Relaxed structures: I4/mmm WSi2(101) on I4/m Nb21S8(100)

4 cells of WSi2(101) on 1 of Nb21S8(100), with [010] along [001]; the film is strained by +4.9% and −0.3% in the plane and −1.0% along its normal. The learned potential PET-MAD placed the film on the substrate, for up to three pairs of terminations. DFT then relaxed up to 6 Å on each side of the interface, with the rest of the substrate held and the rest of the film rigid, and the same atoms of each slab alone.

The interface (42 Nb, 16 S, 32 Si and 16 W atoms), relaxed in r2SCAN+rVV10:
106
Lattice="3.3592 0 0 0 16.8004 0 0 0 40.96" pbc="T T F"
S 1.685 14.486 6.713
Nb 0.006 16.407 6.8
Nb 1.688 5.261 7.236
Nb 1.688 1.814 7.34
Nb 1.685 11.929 7.551
S 1.677 9.428 7.89
S 0.005 3.567 7.985
Nb 0.001 7.48 8.236
Nb 0.007 13.763 8.472
Nb 1.681 15.959 9.015
S 1.68 6.041 9.414
Nb 3.358 10.684 9.41
Nb 0.002 1.374 9.531
Nb 1.68 3.716 10.026
Nb 1.679 8.41 10.333
Nb 1.679 13.024 10.727
Nb 3.358 6.148 11.23
Nb 3.358 15.414 11.246
S 1.678 10.675 11.429
Nb 1.68 0.833 11.749
Nb 0 3.11 12.341
Nb 0 9.218 12.637
S 0 13.216 12.648
S 1.68 7.324 12.686
Nb 1.68 14.839 13.49
Nb 1.68 5.065 13.586
Nb 1.68 11.607 13.715
S 1.68 2.268 13.964
Nb 0 0.325 14.118
Nb 1.68 8.076 15.041
S 0 6.132 15.195
Nb 0 13.594 15.445
Nb 0 3.335 15.573
Nb 0 10.361 15.67
S 0 1.077 16.474
S 1.68 11.985 16.512
Nb 1.68 15.983 16.523
Nb 1.68 5.29 16.819
Nb 0 7.543 17.438
S 0 14.526 17.718
Nb 1.68 9.761 17.922
Nb 1.68 2.265 17.974
Nb 0 12.158 18.338
Nb 0 0.007 18.824
Nb 0 4.69 19.158
Nb 1.68 7.074 19.687
Nb 1.68 14.515 19.68
S 0 2.27 19.887
Nb 0 9.305 20.115
Nb 1.68 11.73 20.512
S 1.68 4.853 21.065
Nb 1.68 0.758 21.179
S 0 15.713 21.165
S 0 11.047 22.124
Nb 0 3.228 22.184
Nb 0 6.477 22.163
Nb 0 13.626 22.253
Nb 1.68 9.141 22.366
Si 0 0.58 23.561
Si 1.68 4.533 23.842
Si 1.68 12.894 23.991
Si 0 8.478 24.07
W 1.68 15.4 24.578
W 0 11.107 24.652
W 1.68 6.869 24.783
W 0 2.786 24.857
Si 1.68 1 25.593
Si 0 13.67 25.641
Si 1.68 9.366 25.729
Si 0 5.144 25.775
Si 1.68 11.792 26.625
Si 0 16.012 26.553
Si 1.68 3.372 26.718
Si 0 7.551 26.711
W 0 1.587 27.637
W 0 10.017 27.612
W 1.68 14.211 27.591
W 1.68 5.808 27.677
Si 1.68 8.224 28.648
Si 0 12.436 28.611
Si 1.68 16.612 28.593
Si 0 4.005 28.654
Si 1.68 2.204 29.582
Si 0 6.404 29.582
Si 1.68 10.605 29.582
Si 0 14.805 29.582
W 3.359 0.42 30.537
W 1.679 4.621 30.537
W 3.359 8.821 30.537
W 1.679 13.021 30.537
Si 0.001 2.835 31.557
Si 1.681 7.035 31.557
Si 0.001 11.235 31.557
Si 1.681 15.435 31.557
Si 1.684 1.021 32.538
Si 0.004 5.221 32.538
Si 1.684 9.421 32.538
Si 0.004 13.622 32.538
W 1.682 3.455 33.422
W 0.002 7.655 33.422
W 1.682 11.855 33.422
W 0.002 16.055 33.422
Si 0.003 1.725 34.283
Si 1.683 5.925 34.283
Si 0.003 10.125 34.283
Si 1.683 14.325 34.283

The strained slab of I4/mmm WSi2(101) alone (32 Si and 16 W atoms), relaxed in r2SCAN+rVV10:
48
Lattice="3.3592 0 0 0 16.8004 0 0 0 24" pbc="T T F"
Si 3.357 0.297 6.792
Si 1.678 4.497 6.792
Si 3.357 8.697 6.792
Si 1.678 12.897 6.792
W 3.357 2.768 7.731
W 1.677 6.968 7.731
W 3.357 11.168 7.731
W 1.677 15.368 7.731
Si 1.678 1.016 8.575
Si 3.357 5.217 8.575
Si 1.678 9.417 8.575
Si 3.357 13.617 8.575
Si 1.677 3.421 9.552
Si 3.357 7.622 9.552
Si 1.677 11.822 9.552
Si 3.357 16.022 9.552
W 3.357 1.637 10.581
W 1.678 5.837 10.581
W 3.357 10.037 10.581
W 1.678 14.237 10.581
Si 3.357 4.064 11.523
Si 1.677 8.264 11.523
Si 3.357 12.464 11.523
Si 1.677 16.664 11.523
Si 1.678 2.257 12.489
Si 3.357 6.458 12.489
Si 1.678 10.658 12.489
Si 3.357 14.858 12.489
W 3.356 0.473 13.444
W 1.677 4.674 13.444
W 3.356 8.874 13.444
W 1.677 13.074 13.444
Si 3.358 2.888 14.464
Si 1.679 7.088 14.464
Si 3.358 11.288 14.464
Si 1.679 15.488 14.464
Si 1.681 1.074 15.444
Si 0.002 5.274 15.444
Si 1.681 9.474 15.444
Si 0.002 13.675 15.444
W 1.68 3.508 16.328
W 0 7.708 16.328
W 1.68 11.908 16.328
W 0 16.108 16.328
Si 0.001 1.778 17.189
Si 1.68 5.978 17.189
Si 0.001 10.178 17.189
Si 1.68 14.378 17.189
